Relaxed structures: P-421m AgYTe2(100) on I4/m Ba2CaWO6(112)

3 cells of AgYTe2(100) on 2 of Ba2CaWO6(112), with [01-1] along [1-10]; the film is strained by +4.4% and −4.0% in the plane and +0.3% along its normal. The learned potential PET-MAD placed the film on the substrate, for up to three pairs of terminations. DFT then relaxed up to 6 Å on each side of the interface, with the rest of the substrate held and the rest of the film rigid, and the same atoms of each slab alone.

The interface (21 Ag, 28 Ba, 14 Ca, 84 O, 42 Te, 14 W and 21 Y atoms), relaxed in r2SCAN+rVV10:
224
Lattice="0 8.3789 0 -11.8516 0 0 0 0 60.48" pbc="T T F"
O -10.387 4.168 7.44
O -7.382 4.214 7.439
O -4.461 4.168 7.44
O -1.456 4.214 7.439
W -11.848 4.184 8.502
W -5.923 4.184 8.502
O -5.957 2.238 8.692
O -0.032 2.238 8.692
O -11.81 6.133 8.708
O -5.884 6.133 8.708
Ba -8.879 2.39 8.788
Ba -2.953 2.39 8.788
Ba -8.89 5.981 8.786
Ba -2.965 5.981 8.786
Ca -11.846 8.377 8.772
Ca -5.921 8.377 8.772
O -10.49 4.155 10.077
O -7.274 4.201 10.075
O -4.564 4.155 10.077
O -1.348 4.201 10.075
O -10.209 0.049 10.18
O -4.283 0.049 10.18
O -7.562 8.356 10.18
O -1.636 8.356 10.18
O -8.842 1.911 11.63
O -2.917 1.911 11.63
Ba -11.844 2.188 11.56
Ba -5.918 2.188 11.56
Ba -11.845 6.189 11.562
Ba -5.919 6.189 11.562
O -8.932 6.461 11.577
O -3.006 6.461 11.577
W -8.883 8.374 11.611
W -2.958 8.374 11.611
Ca -8.883 4.187 11.651
Ca -2.957 4.187 11.651
O -10.242 0 12.957
O -4.316 0 12.957
O -7.526 8.325 12.957
O -1.6 8.325 12.957
O -10.489 4.189 13.203
O -7.279 4.244 13.203
O -4.563 4.189 13.203
O -1.353 4.244 13.203
O -5.96 2.269 14.523
O -0.034 2.269 14.523
Ca -11.847 0 14.561
Ca -5.922 0 14.561
Ba -8.884 2.095 14.561
Ba -2.959 2.095 14.561
W -11.847 4.189 14.561
W -5.922 4.189 14.561
O -11.809 6.11 14.599
O -5.883 6.11 14.599
Ba -8.884 6.284 14.561
Ba -2.959 6.284 14.561
O -10.49 4.135 15.92
O -4.564 4.135 15.92
O -7.28 4.189 15.92
O -1.355 4.189 15.92
O -7.527 0 16.166
O -1.601 0 16.166
O -10.243 0.054 16.166
O -4.317 0.054 16.166
W -8.886 0 17.524
W -2.96 0 17.524
Ba -11.848 2.095 17.524
Ba -5.923 2.095 17.524
Ca -8.886 4.189 17.524
Ca -2.96 4.189 17.524
Ba -11.848 6.284 17.524
Ba -5.923 6.284 17.524
O -8.924 6.458 17.486
O -2.998 6.458 17.486
O -8.847 1.921 17.562
O -2.921 1.921 17.562
O -10.244 0 18.883
O -4.319 0 18.883
O -7.528 8.325 18.882
O -1.602 8.325 18.882
O -10.491 4.189 19.129
O -7.282 4.244 19.129
O -4.565 4.189 19.129
O -1.356 4.244 19.129
O -5.962 2.269 20.449
O -0.036 2.269 20.449
Ca -11.85 0 20.487
Ca -5.924 0 20.487
Ba -8.887 2.095 20.487
Ba -2.961 2.095 20.487
W -11.85 4.189 20.487
W -5.924 4.189 20.487
O -11.811 6.11 20.525
O -5.886 6.11 20.525
Ba -8.887 6.284 20.487
Ba -2.961 6.284 20.487
O -10.492 4.135 21.845
O -4.566 4.135 21.845
O -7.283 4.189 21.845
O -1.357 4.189 21.845
O -7.529 0 22.092
O -1.603 0 22.092
O -10.245 0.054 22.092
O -4.32 0.054 22.092
W -2.97 0.046 23.447
O -2.883 1.936 23.408
Ba 0.001 2.05 23.448
Ca -8.887 4.184 23.42
Ca -2.977 4.18 23.421
Ba -11.826 6.31 23.386
Ba -5.936 6.285 23.434
O -8.931 6.451 23.409
O -3.01 6.478 23.414
W -8.867 0.009 23.458
O -8.864 1.923 23.466
Ba -5.92 2.138 23.494
O -4.3 0.13 24.841
O -10.221 8.346 24.837
O -1.601 8.339 24.834
O -7.504 8.365 24.785
O -10.584 4.041 24.976
O -4.602 4.086 24.965
O -7.358 4.236 25.147
O -1.575 4.032 25.223
O -0.039 5.955 26.113
O -5.738 6.151 26.052
Ba -2.943 6.247 26.094
O -0.038 2.177 26.294
Ba -8.874 2.315 26.292
Ba -8.979 6.085 26.26
Ba -3.034 2.149 26.446
O -6.001 2.387 26.445
W -0.061 4.089 26.376
Ca -11.784 8.319 26.436
Ca -6.016 0.031 26.479
W -5.859 4.291 26.456
O -4.298 4.28 27.613
O -10.469 4.125 27.699
O -7.071 4.736 27.86
O -1.265 4.063 28.006
Te -8.456 0.044 28.573
Te -4.361 7.614 28.868
Te -0.681 7.05 29.026
Y -3 4.901 29.318
Y -11.398 4.288 29.633
Y -6.889 6.032 29.661
Ag -7.239 1.807 30.352
Ag -4.338 1.253 30.841
Ag -11.058 8.258 31.138
Te -5.43 3.821 31.185
Te -9.41 5.988 31.334
Te -1.65 1.351 31.449
Te -9.684 2.309 31.888
Te -1.746 5.169 32.098
Te -6.011 7.836 32.281
Y -3.015 7.836 33.389
Y -6.984 2.104 33.541
Y -10.947 4.878 33.604
Ag -5.8 5.328 33.648
Ag -9.845 0.057 33.657
Ag -1.939 2.852 33.725
Te -4.204 1.816 34.976
Te -8.155 4.609 34.976
Te -0.254 7.402 34.976
Te -7.921 0.247 35.707
Te -0.02 3.04 35.707
Te -3.971 5.832 35.707
Y -10.638 0.509 37.13
Ag -7.839 2.722 37.126
Y -2.737 3.302 37.13
Ag -11.79 5.515 37.126
Y -6.688 6.095 37.13
Ag -3.889 8.308 37.126
Te -1.584 0.832 38.548
Te -5.535 3.625 38.548
Te -9.485 6.418 38.548
Te -9.721 2.403 39.279
Te -1.82 5.196 39.279
Te -5.771 7.989 39.279
Y -7.003 2.138 40.702
Ag -1.899 2.72 40.699
Y -10.954 4.931 40.702
Ag -5.85 5.513 40.699
Y -3.053 7.724 40.702
Ag -9.8 8.306 40.699
Te -4.204 1.816 42.12
Te -8.155 4.609 42.12
Te -0.254 7.402 42.12
Te -7.921 0.247 42.851
Te -0.02 3.04 42.851
Te -3.971 5.832 42.851
Y -10.638 0.509 44.275
Ag -7.839 2.722 44.27
Y -2.737 3.302 44.275
Ag -11.79 5.515 44.27
Y -6.688 6.095 44.275
Ag -3.889 8.308 44.27
Te -1.584 0.832 45.692
Te -5.535 3.625 45.692
Te -9.485 6.418 45.692
Te -9.721 2.403 46.423
Te -1.82 5.196 46.423
Te -5.771 7.989 46.423
Y -7.02 2.084 47.821
Ag -1.84 2.756 47.826
Y -10.97 4.877 47.821
Ag -5.79 5.549 47.826
Y -3.069 7.67 47.821
Ag -9.741 8.341 47.826
Te -4.157 1.851 49.194
Te -8.108 4.644 49.194
Te -0.207 7.437 49.194
Te -8.024 0.377 50.121
Te -0.123 3.17 50.121
Te -4.074 5.963 50.121
Ag -6.851 2.744 50.983
Ag -10.802 5.537 50.983
Ag -2.901 8.329 50.983
Y -10.926 0.481 51.511
Y -3.025 3.273 51.511
Y -6.975 6.066 51.511
Te -1.625 1.099 53.066
Te -5.576 3.892 53.066
Te -9.526 6.685 53.066

The strained slab of P-421m AgYTe2(100) alone (21 Ag, 42 Te and 21 Y atoms), relaxed in r2SCAN+rVV10:
84
Lattice="0 8.3789 0 -11.8516 0 0 0 0 38.4" pbc="T T F"
Te -8.131 0.149 6.806
Te -0.231 2.944 6.808
Te -4.18 5.737 6.808
Y -10.653 0.723 8.37
Y -2.753 3.516 8.371
Y -6.704 6.308 8.37
Ag -7.494 1.718 8.902
Ag -11.45 4.523 8.897
Ag -3.55 7.318 8.897
Te -1.686 0.8 9.768
Te -5.638 3.592 9.767
Te -9.588 6.386 9.768
Te -9.725 2.266 10.706
Te -1.825 5.06 10.707
Te -5.776 7.852 10.707
Y -6.946 2.095 12.077
Ag -1.882 2.574 12.053
Y -10.896 4.887 12.075
Ag -5.833 5.365 12.052
Y -2.995 7.68 12.075
Ag -9.784 8.16 12.054
Te -4.178 1.743 13.473
Te -8.129 4.536 13.473
Te -0.227 7.329 13.473
Te -7.895 0.174 14.204
Te -11.846 2.967 14.204
Te -3.945 5.76 14.204
Y -10.612 0.437 15.627
Ag -7.813 2.65 15.623
Y -2.711 3.23 15.627
Ag -11.763 5.443 15.623
Y -6.661 6.023 15.627
Ag -3.862 8.236 15.623
Te -1.558 0.76 17.045
Te -5.508 3.553 17.045
Te -9.459 6.346 17.045
Te -9.695 2.33 17.776
Te -1.794 5.123 17.776
Te -5.744 7.916 17.776
Y -6.977 2.066 19.199
Ag -1.873 2.647 19.196
Y -10.927 4.859 19.199
Ag -5.824 5.44 19.196
Y -3.026 7.652 19.199
Ag -9.774 8.233 19.196
Te -4.178 1.743 20.617
Te -8.129 4.536 20.617
Te -0.227 7.329 20.617
Te -7.895 0.174 21.348
Te -11.846 2.967 21.348
Te -3.945 5.76 21.348
Y -10.612 0.437 22.771
Ag -7.813 2.65 22.767
Y -2.711 3.23 22.771
Ag -11.763 5.443 22.767
Y -6.661 6.023 22.771
Ag -3.862 8.236 22.767
Te -1.558 0.76 24.189
Te -5.508 3.553 24.189
Te -9.459 6.346 24.189
Te -9.695 2.33 24.921
Te -1.794 5.123 24.921
Te -5.744 7.916 24.921
Y -6.994 2.011 26.317
Ag -1.813 2.683 26.323
Y -10.944 4.804 26.317
Ag -5.764 5.476 26.323
Y -3.043 7.597 26.317
Ag -9.714 8.269 26.323
Te -4.131 1.779 27.691
Te -8.081 4.572 27.691
Te -0.18 7.364 27.691
Te -7.998 0.305 28.618
Te -0.097 3.098 28.618
Te -4.048 5.891 28.618
Ag -6.825 2.671 29.48
Ag -10.776 5.464 29.48
Ag -2.875 8.257 29.48
Y -10.899 0.408 30.008
Y -2.998 3.201 30.008
Y -6.949 5.994 30.008
Te -1.599 1.026 31.563
Te -5.549 3.819 31.563
Te -9.5 6.612 31.563

The interface (21 Ag, 28 Ba, 14 Ca, 84 O, 42 Te, 14 W and 21 Y atoms), relaxed in r2SCAN+rVV10:
224
Lattice="0 8.3789 0 -11.8516 0 0 0 0 60.48" pbc="T T F"
O -7.246 4.196 7.404
O -1.32 4.196 7.404
O -9.595 8.37 7.356
O -3.669 8.37 7.356
Ca -11.557 8.373 8.284
Ca -5.631 8.373 8.284
Ba -8.795 2.011 8.382
Ba -2.869 2.011 8.382
Ba -8.795 6.352 8.389
Ba -2.869 6.352 8.389
O -11.716 2.302 8.536
O -5.79 2.302 8.536
O -11.701 6.066 8.555
O -5.775 6.066 8.555
W -5.996 4.183 8.704
W -0.071 4.183 8.704
O -10.093 4.173 9.317
O -4.168 4.173 9.317
O -7.541 8.374 10.011
O -1.615 8.374 10.011
O -10.327 0.033 10.176
O -4.401 0.033 10.176
O -6.956 4.179 10.223
O -1.03 4.179 10.223
Ca -8.917 4.186 11.402
Ca -2.991 4.186 11.402
O -8.899 6.454 11.396
O -2.973 6.454 11.396
W -8.887 8.373 11.388
W -2.961 8.373 11.388
O -8.834 1.917 11.451
O -2.908 1.917 11.451
Ba -5.929 1.959 11.519
Ba -0.004 1.959 11.519
Ba -11.848 6.404 11.52
Ba -5.923 6.404 11.52
O -10.242 0 12.793
O -4.316 0 12.793
O -7.526 8.325 12.793
O -1.6 8.325 12.793
O -10.489 4.189 13.039
O -7.279 4.244 13.039
O -4.563 4.189 13.039
O -1.353 4.244 13.039
Ca -11.847 0 14.398
Ca -5.922 0 14.398
Ba -8.884 2.095 14.398
Ba -2.959 2.095 14.398
O -5.96 2.269 14.36
O -0.034 2.269 14.36
W -11.847 4.189 14.398
W -5.922 4.189 14.398
O -11.809 6.11 14.436
O -5.883 6.11 14.436
Ba -8.884 6.284 14.398
Ba -2.959 6.284 14.398
O -10.49 4.135 15.756
O -4.564 4.135 15.756
O -7.28 4.189 15.756
O -1.355 4.189 15.756
O -7.527 0 16.002
O -1.601 0 16.002
O -10.243 0.054 16.002
O -4.317 0.054 16.002
O -8.924 6.458 17.322
O -2.998 6.458 17.322
W -8.886 0 17.361
W -2.96 0 17.361
O -8.847 1.921 17.399
O -2.921 1.921 17.399
Ba -11.848 2.095 17.361
Ba -5.923 2.095 17.361
Ca -8.886 4.189 17.361
Ca -2.96 4.189 17.361
Ba -11.848 6.284 17.361
Ba -5.923 6.284 17.361
O -10.244 0 18.719
O -4.319 0 18.719
O -7.528 8.325 18.719
O -1.602 8.325 18.719
O -10.491 4.189 18.965
O -7.282 4.244 18.965
O -4.565 4.189 18.965
O -1.356 4.244 18.965
Ca -11.85 0 20.324
Ca -5.924 0 20.324
Ba -8.887 2.095 20.324
Ba -2.961 2.095 20.324
O -5.962 2.269 20.285
O -0.036 2.269 20.285
W -11.85 4.189 20.324
W -5.924 4.189 20.324
Ba -8.887 6.284 20.324
Ba -2.961 6.284 20.324
O -11.811 6.11 20.362
O -5.886 6.11 20.362
O -10.492 4.135 21.682
O -4.566 4.135 21.682
O -7.283 4.189 21.682
O -1.357 4.189 21.682
O -7.529 0 21.928
O -1.603 0 21.928
O -10.245 0.054 21.928
O -4.32 0.054 21.928
Ba -0.04 2.035 23.174
Ca -2.959 4.185 23.238
Ba -11.829 6.442 23.156
O -3.109 6.46 23.184
W -8.87 0.01 23.282
O -8.841 1.925 23.264
O -2.91 1.906 23.308
Ba -5.872 2.044 23.293
Ca -8.886 4.193 23.334
Ba -5.896 6.337 23.277
O -8.932 6.464 23.266
W -2.981 8.374 23.35
O -1.201 4.631 24.557
O -1.563 8.184 24.603
O -7.475 8.358 24.602
O -10.199 0.034 24.678
O -4.315 0.011 24.714
O -4.432 4.178 24.942
O -7.235 4.157 24.976
O -10.28 4.07 25.197
O -0.372 2.352 25.749
W -0.187 4.234 25.984
Ba -8.811 2.066 26.06
W -5.753 4.187 26.2
O -5.96 6.059 26.178
Ba -8.868 6.329 26.231
Ca -0.021 0.037 26.284
O -5.884 2.307 26.25
O -11.539 6.04 26.314
Ba -2.928 6.32 26.344
Ca -6.074 0.003 26.426
Ba -2.861 2.036 26.905
O -1.441 4.239 27.293
O -7.991 0.138 27.687
O -4.523 4.259 27.687
O -1.63 8.066 27.741
Te -7.758 4.062 28.55
Te -11.007 1.787 28.759
Te -4.606 7.802 28.975
Y -8.194 0.857 29.591
Y -1.188 7.834 29.726
Y -5.013 4.812 29.764
Ag -11.795 3.734 30.483
Ag -8.193 5.791 30.597
Ag -3.727 1.36 30.651
Te -2.169 5.11 31.172
Te -10.168 7.566 31.333
Te -6.085 2.381 31.507
Te -9.704 3.585 32.303
Te -5.945 6.47 32.254
Te -1.746 0.894 32.392
Ag -9.755 1.099 33.572
Y -0.638 3.535 33.599
Ag -1.915 6.701 33.611
Y -4.701 0.718 33.677
Y -8.67 6.234 33.673
Ag -5.806 4.114 33.766
Te -7.483 0.375 35.065
Te -3.532 3.167 35.065
Te -11.433 5.961 35.065
Te -11.667 1.599 35.796
Te -7.716 4.391 35.796
Te -3.766 7.184 35.796
Ag -3.848 1.281 37.215
Y -8.95 1.861 37.219
Ag -11.749 4.074 37.215
Y -5 4.654 37.219
Ag -7.799 6.867 37.215
Y -1.049 7.447 37.219
Te -6.153 2.184 38.637
Te -2.202 4.977 38.637
Te -10.103 7.77 38.637
Te -1.966 0.962 39.369
Te -9.867 3.755 39.369
Te -5.917 6.547 39.369
Y -4.684 0.697 40.791
Ag -9.788 1.279 40.788
Y -0.734 3.49 40.791
Ag -5.837 4.072 40.788
Y -8.635 6.283 40.791
Ag -1.887 6.865 40.788
Te -7.483 0.375 42.209
Te -3.532 3.167 42.209
Te -11.433 5.961 42.209
Te -11.667 1.599 42.94
Te -7.716 4.391 42.94
Te -3.766 7.184 42.94
Ag -3.848 1.281 44.359
Y -8.95 1.861 44.364
Ag -11.749 4.074 44.359
Y -5 4.654 44.364
Ag -7.799 6.867 44.359
Y -1.049 7.447 44.364
Te -6.153 2.184 45.781
Te -2.202 4.977 45.781
Te -10.103 7.77 45.781
Te -1.966 0.962 46.513
Te -9.867 3.755 46.513
Te -5.917 6.547 46.513
Y -4.667 0.643 47.91
Ag -9.848 1.315 47.915
Y -0.717 3.436 47.91
Ag -5.897 4.107 47.915
Y -8.618 6.229 47.91
Ag -1.946 6.901 47.915
Te -7.53 0.41 49.283
Te -3.579 3.203 49.283
Te -11.481 5.996 49.283
Te -11.564 1.729 50.21
Te -7.613 4.522 50.21
Te -3.663 7.315 50.21
Ag -4.836 1.302 51.072
Ag -0.885 4.095 51.072
Ag -8.786 6.888 51.072
Y -8.663 1.833 51.6
Y -4.712 4.625 51.6
Y -0.761 7.418 51.6
Te -6.111 2.451 53.155
Te -2.161 5.244 53.155
Te -10.062 8.037 53.155
